Relaxed point defects in BeSiN2 (I-42d)

Each is one defect in a periodic cell, named by the atoms that it adds and removes. Nearby atoms may have rearranged, and its site needn't be the most stable one. Unless it was free, the lattice is the bulk crystal's, which may come from another functional.

One interstitial H atom (Be24HN48Si24, charge +1), loosely relaxed in r2SCAN:
97
Lattice="-6.0759 -6.0759 -4.0579 6.0759 -6.0759 -4.0579 4.0506 -4.0506 8.1158" pbc="T T T"
N 1.111 -11.131 -7.148
Be -0.102 -9.973 -5.884
N 1 -13.143 -5.073
N -3.035 -9.085 -5.074
N 1.014 -9.064 -5.05
Si 4.042 -8.117 -4.066
Si 0.002 -12.151 -4.046
Be 2.026 -10.126 -4.045
Si -0.001 -8.068 -4.033
N -3.074 -7.074 -3.052
N 5.045 -7.09 -3.064
N 3.063 -13.163 -3.046
N 0.99 -11.135 -3.045
N -0.986 -9.103 -3.042
N 3.062 -9.116 -3.045
N 0.996 -7.073 -3.034
N -0.988 -5.06 -3.047
N 3.066 -5.062 -3.046
Be 2.03 -12.149 -2.03
Si 0.004 -10.12 -2.027
Si 4.053 -10.127 -2.03
Be -2.022 -8.097 -2.025
Be 2.03 -8.096 -2.027
Be 6.076 -8.113 -2.034
Si -4.043 -6.11 -1.998
Si 0.003 -6.063 -2.025
Si 4.051 -6.075 -2.037
Be -2.02 -4.053 -2.036
Be 2.025 -4.05 -2.032
N 3.053 -15.168 -1.001
N -1.008 -11.111 -1.018
N 3.043 -11.118 -1.016
N 1.018 -9.132 -1.018
N 5.068 -9.137 -1.022
N -1.013 -7.056 -1.018
N 3.052 -7.058 -1.02
N -3.049 -5.087 -1.022
N 1.018 -5.079 -1.014
N 5.071 -5.079 -1.015
N -1.013 -3.018 -1.024
Be 0.001 -12.15 -0.008
Be 4.058 -12.139 -0.003
Si -2.02 -10.124 -0.006
Si 2.032 -10.123 -0.008
Si 6.079 -10.124 -0.007
Be 0.007 -8.095 -0.007
Be 4.059 -8.101 -0.007
Si -2.023 -6.072 -0.001
Si 2.034 -6.069 -0.006
Be 0.003 -4.05 -0.003
Be 4.038 -4.038 0.017
Si 2.024 -2.031 -0.004
H 4.181 -14.931 0.821
N 3.021 -13.172 1.033
N 1.041 -11.136 1.006
N 5.09 -11.139 1.009
N -1.033 -9.111 1.011
N 3.026 -9.113 1.002
N 7.068 -9.116 1.013
N 1.045 -7.083 1.005
N 5.091 -7.087 1.013
N -1.037 -5.059 1.008
N 3.019 -5.057 1.012
N 1.038 -3.035 1.012
Si 2.016 -12.133 2.034
Si 6.078 -12.14 2.024
Be 0.005 -10.122 2.009
Be 4.055 -10.122 2.021
Be 8.093 -10.135 2.014
Si -2.019 -8.098 2.017
Si 2.046 -8.094 2.006
Si 6.078 -8.103 2.025
Be 0.009 -6.061 2.011
Be 4.056 -6.072 2.027
Si 2.03 -4.047 2.027
N 3.039 -11.155 3.044
N 7.091 -11.164 3.041
N 1.03 -9.083 3.024
N 5.068 -9.094 3.036
N -1.012 -7.105 3.036
N 3.044 -7.111 3.036
N 7.095 -7.113 3.039
N 1.017 -5.036 3.038
N 3.041 -3.056 3.042
Si 4.054 -8.107 4.045
Si 0.063 -8.047 3.998
Be 2.039 -6.064 4.046
Be 2.031 -10.116 4.054
Be 6.076 -10.123 4.056
Si 8.087 -8.097 4.058
Be 2.03 -2.034 4.063
N 0.998 -7.079 5.07
N 5.045 -7.099 5.057
N 3.066 -5.062 5.067
Si 4.049 -6.101 6.058
N 5.066 -5.109 7.071
Be 3.977 -4.209 7.965

One interstitial H atom (Be24HN48Si24, charge -1), loosely relaxed in r2SCAN:
97
Lattice="-6.0759 -6.0759 -4.0579 6.0759 -6.0759 -4.0579 4.0506 -4.0506 8.1158" pbc="T T T"
N 0.902 -11.142 -7.101
Be -0.031 -10.131 -6.097
N 1.044 -13.111 -5.102
N -3.045 -9.099 -5.087
N 1.008 -9.085 -5.076
Si 0.021 -12.152 -4.082
Si -0.007 -8.1 -4.063
Si 4.043 -8.105 -4.061
Be 6.044 -6.075 -4.052
Be 2.024 -10.127 -4.042
Be -2.071 -6.058 -4.041
N 3.072 -13.177 -3.025
N 0.983 -11.141 -3.038
N -0.987 -9.119 -3.046
N 3.06 -9.111 -3.035
N -3.059 -7.173 -3.047
N 0.987 -7.095 -3.044
N 5.024 -7.096 -3.043
H -3.05 -5.065 -3.045
N -0.943 -5.062 -3.048
N 3.06 -5.062 -3.047
Si -3.987 -5.99 -2.113
Be -2.072 -4.071 -2.052
Be 2.03 -12.156 -2.033
Si -0.004 -10.13 -2.032
Si 4.056 -10.126 -2.03
Be -2.036 -8.113 -2.033
Be 2.023 -8.102 -2.03
Be 6.093 -8.082 -2.033
Si 0.002 -6.077 -2.029
Si 4.048 -6.076 -2.03
Be 2.022 -4.05 -2.038
N 3.022 -15.171 -1.024
N -1.019 -11.115 -1.018
N 3.044 -11.118 -1.019
N 1.011 -9.142 -1.017
N 5.067 -9.131 -1.02
N -1.018 -7.06 -1.012
N 3.033 -7.061 -1.016
N 1.012 -5.085 -1.016
N 5.047 -5.087 -1.006
N -1.02 -3.015 -1.016
N -3.044 -5.074 -0.93
Be 4.068 -12.173 -0.002
Si 2.028 -10.131 -0.006
Si 6.073 -10.124 -0.004
Be -4.047 -8.08 -0.017
Be -0.005 -8.1 -0.001
Be 4.055 -8.099 -0.008
Si -2.03 -6.077 0.02
Si 2.022 -6.07 -0.004
Be -0.012 -4.054 0.001
Be 4.047 -4.053 -0.002
Si 2.016 -2.043 -0.003
N 2.999 -13.158 1.009
N 1.034 -11.144 1.001
N 5.074 -11.123 1.013
N -1.042 -9.116 1.006
N 3.019 -9.11 0.996
N 7.063 -9.11 1.004
N 1.037 -7.082 1.003
N 5.095 -7.084 1
N -1.029 -5.071 1.029
N 3.009 -5.06 1.013
N 1.02 -3.051 1.006
Si 2.019 -12.149 2.026
Si 6.066 -12.133 2.027
Be -0.002 -10.128 2.008
Be 4.041 -10.124 2.023
Be 8.097 -10.122 2.024
Si 2.02 -8.104 2.01
Si 6.076 -8.098 2.017
Be 4.05 -6.076 2.019
Si 2.018 -4.047 2.026
Si -2.006 -8.107 2.052
Be -0.002 -6.097 2.052
N 3.033 -11.163 3.039
N 1.006 -9.108 2.956
N 5.066 -9.086 3.032
N 3.034 -7.115 3.032
N 7.084 -7.113 3.038
N 1.011 -5.033 3.04
N 3.034 -3.069 3.043
N 7.081 -11.154 3.051
N -0.982 -7.146 3.074
Si 4.054 -8.099 4.049
Be 6.074 -10.125 4.057
Si 0.062 -8.192 4.141
Si 8.099 -8.101 4.051
Be 2.013 -6.064 4.058
Be 6.073 -6.075 4.052
Si 4.045 -4.05 4.058
N 5.037 -7.082 5.064
N 0.99 -7.005 5.071
N 3.061 -5.061 5.071
Si 4.042 -6.078 6.086
N 5.058 -5.095 7.098
